Relaxed structures from a DFT study of H at the (10-12)[1-210] symmetric tilt grain boundary in hcp Ru

They can include metastable forms and reference structures, such as a clean host or a free molecule. Learned potentials proposed many of the starting structures, and made any amorphous part.

A bicrystal and its third vector (HRu128), relaxed in r2SCAN:
129
Lattice="5.4082 6.3328 -0.001 -5.4082 6.3328 -0.001 0 -0.0039 25.4045" pbc="T T T"
Ru 0.001 1.257 0
Ru -2.703 3.848 0.001
Ru 0.001 3.848 0
Ru 2.705 3.848 0.001
Ru -2.703 7.589 -0.001
Ru 0.001 7.589 0
Ru 2.705 7.589 0
Ru 0.001 10.18 0
Ru -4.055 5.696 1.31
Ru -1.351 5.697 1.311
Ru 1.353 5.696 1.309
Ru 4.057 5.697 1.31
Ru -1.351 2.964 1.952
Ru 1.353 2.963 1.952
Ru -1.351 9.296 1.951
Ru 1.353 9.296 1.952
Ru 0.001 0.969 2.922
Ru -2.703 7.302 2.922
Ru 0.001 7.302 2.922
Ru 2.705 7.301 2.921
Ru -2.703 4.723 3.442
Ru 0.001 4.723 3.441
Ru 2.705 4.722 3.442
Ru 0.001 11.055 3.441
Ru -1.351 2.733 4.532
Ru 1.353 2.733 4.531
Ru -1.351 9.066 4.53
Ru 1.353 9.066 4.531
Ru -4.055 6.473 5.024
Ru -1.351 6.474 5.025
Ru 1.353 6.473 5.025
Ru 4.057 6.475 5.024
Ru -2.702 4.462 6.077
Ru 0.001 4.462 6.076
Ru 2.706 4.462 6.077
Ru 0.001 10.795 6.076
Ru 0.001 1.863 6.618
Ru -2.704 8.196 6.617
Ru 0.002 8.196 6.617
Ru 2.705 8.196 6.618
Ru -4.055 6.185 7.668
Ru -1.351 6.185 7.667
Ru 1.353 6.185 7.668
Ru 4.057 6.184 7.669
Ru -1.351 3.593 8.165
Ru 1.353 3.592 8.164
Ru -1.351 9.925 8.161
Ru 1.353 9.925 8.164
Ru -2.702 7.935 9.25
Ru 0 7.935 9.249
Ru 0.002 1.602 9.252
Ru 2.705 7.934 9.252
Ru -2.702 5.355 9.774
Ru 0 5.355 9.773
Ru 2.706 5.356 9.772
Ru 0 11.689 9.771
Ru -1.351 3.357 10.744
Ru 1.349 3.365 10.74
Ru -1.351 9.693 10.743
Ru 1.357 9.698 10.74
Ru -4.059 6.964 11.385
Ru -1.351 6.98 11.372
Ru 1.357 6.964 11.385
Ru 4.058 6.958 11.388
Ru -2.729 5.056 12.648
Ru 0.028 5.056 12.645
Ru 0.01 2.464 12.693
Ru 2.706 5.071 12.705
Ru -2.71 8.815 12.696
Ru 0.009 8.815 12.696
Ru 2.696 8.796 12.693
Ru 0.001 11.404 12.705
H -1.349 5.096 13.964
Ru -4.059 6.959 14.01
Ru -1.351 7.015 14.025
Ru 1.357 6.959 14.011
Ru 4.057 6.957 14.014
Ru -1.351 3.315 14.667
Ru 1.357 3.352 14.657
Ru -1.351 9.687 14.656
Ru 1.35 9.684 14.657
Ru 2.703 5.347 15.626
Ru 0.004 11.68 15.625
Ru -2.714 5.352 15.652
Ru 0.012 5.352 15.651
Ru 2.706 7.926 16.15
Ru 0.001 1.594 16.15
Ru -2.707 7.929 16.151
Ru 0.005 7.929 16.151
Ru -1.351 3.584 17.249
Ru 1.353 3.586 17.239
Ru -1.351 9.919 17.241
Ru 1.353 9.918 17.239
Ru -4.055 6.177 17.739
Ru -1.351 6.178 17.743
Ru 1.353 6.177 17.738
Ru 4.057 6.176 17.734
Ru 0.002 1.853 18.785
Ru -2.702 8.187 18.787
Ru 0 8.187 18.787
Ru 2.705 8.185 18.785
Ru -2.704 4.453 19.332
Ru 0.002 4.453 19.331
Ru 2.705 4.453 19.329
Ru 0.001 10.786 19.328
Ru -4.055 6.465 20.379
Ru -1.351 6.466 20.381
Ru 1.353 6.465 20.379
Ru 4.057 6.466 20.379
Ru -1.351 2.724 20.873
Ru 1.353 2.725 20.873
Ru -1.351 9.06 20.875
Ru 1.353 9.058 20.873
Ru -2.703 4.713 21.965
Ru 0.001 4.713 21.964
Ru 2.705 4.714 21.965
Ru 0.001 11.047 21.964
Ru 0.001 0.96 22.481
Ru -2.703 7.293 22.484
Ru 0.001 7.293 22.484
Ru 2.705 7.293 22.481
Ru -1.351 2.956 23.454
Ru 1.353 2.955 23.453
Ru -1.351 9.288 23.453
Ru 1.353 9.288 23.453
Ru -4.055 5.689 24.096
Ru -1.351 5.689 24.097
Ru 1.353 5.689 24.095
Ru 4.057 5.688 24.096

A bicrystal and its third vector (HRu64), relaxed in r2SCAN:
65
Lattice="5.4082 0 0 2.7041 6.3328 -0.0026 0 -0.0106 25.4255" pbc="T T T"
Ru 2.706 1.261 0.001
Ru 5.41 1.262 0.002
Ru 2.705 3.85 0.002
Ru 5.411 3.85 0.002
Ru 4.058 5.699 1.311
Ru 6.762 5.701 1.31
Ru 1.354 2.965 1.954
Ru 4.058 2.966 1.953
Ru 2.706 0.969 2.923
Ru 5.41 0.969 2.923
Ru 2.706 4.725 3.445
Ru 5.41 4.725 3.444
Ru 1.354 2.735 4.531
Ru 4.058 2.733 4.533
Ru 1.354 0.143 5.028
Ru 4.058 0.144 5.027
Ru 2.706 4.463 6.077
Ru 5.41 4.463 6.077
Ru 2.705 1.866 6.621
Ru 5.41 1.866 6.62
Ru 4.058 6.187 7.668
Ru 6.762 6.186 7.67
Ru 4.058 3.595 8.167
Ru 6.762 3.596 8.168
Ru 2.707 1.603 9.25
Ru 5.409 1.603 9.251
Ru 2.705 5.358 9.776
Ru 5.41 5.358 9.776
Ru 4.058 3.362 10.74
Ru 6.762 3.364 10.748
Ru 1.353 0.642 11.382
Ru 4.058 0.636 11.388
Ru 2.702 2.47 12.699
Ru 5.413 2.47 12.699
Ru 2.681 5.059 12.662
Ru 5.435 5.059 12.66
Ru 4.058 0.63 14.023
Ru 1.353 0.67 14.035
H 4.063 5.087 13.988
Ru 4.058 3.308 14.682
Ru 6.762 3.336 14.674
Ru 2.691 5.342 15.663
Ru 5.424 5.342 15.664
Ru 2.708 1.586 16.172
Ru 5.407 1.586 16.172
Ru 4.058 3.576 17.265
Ru 6.762 3.582 17.259
Ru 4.058 6.167 17.765
Ru 6.762 6.168 17.758
Ru 2.706 1.843 18.807
Ru 5.409 1.843 18.807
Ru 2.705 4.442 19.352
Ru 5.41 4.443 19.353
Ru 1.354 0.123 20.401
Ru 4.058 0.126 20.402
Ru 1.353 2.715 20.897
Ru 4.058 2.716 20.897
Ru 2.705 4.705 21.984
Ru 5.41 4.704 21.984
Ru 2.705 0.949 22.506
Ru 5.41 0.949 22.506
Ru 1.353 2.947 23.474
Ru 4.058 2.947 23.476
Ru 4.058 5.678 24.118
Ru 6.762 5.679 24.119

A bicrystal and its third vector (HRu32), relaxed in r2SCAN:
33
Lattice="2.7041 0 0 0 6.3328 -0.0041 0 -0.0163 25.4639" pbc="T T T"
Ru 0 1.26 0.003
Ru 0 3.848 0.004
Ru 1.352 5.698 1.312
Ru 1.352 2.963 1.955
Ru 0 0.967 2.925
Ru 0 4.723 3.447
Ru 1.352 2.733 4.534
Ru 1.352 0.142 5.029
Ru 0 4.46 6.08
Ru 0 1.864 6.622
Ru 1.352 6.185 7.671
Ru 1.352 3.594 8.172
Ru 0 1.6 9.25
Ru 0 5.355 9.779
Ru 1.352 3.36 10.747
Ru 1.352 0.649 11.383
Ru 0 5.049 12.63
Ru 0 2.46 12.708
H 1.352 5.075 13.994
Ru 1.352 0.67 14.055
Ru 1.352 3.292 14.713
Ru 0 5.332 15.713
Ru 0 1.575 16.207
Ru 1.352 3.569 17.302
Ru 1.352 6.156 17.803
Ru 0 1.828 18.846
Ru 0 4.428 19.393
Ru 1.352 0.113 20.443
Ru 1.352 2.704 20.937
Ru 0 4.691 22.024
Ru 0 0.935 22.545
Ru 1.352 2.933 23.515
Ru 1.352 5.665 24.158
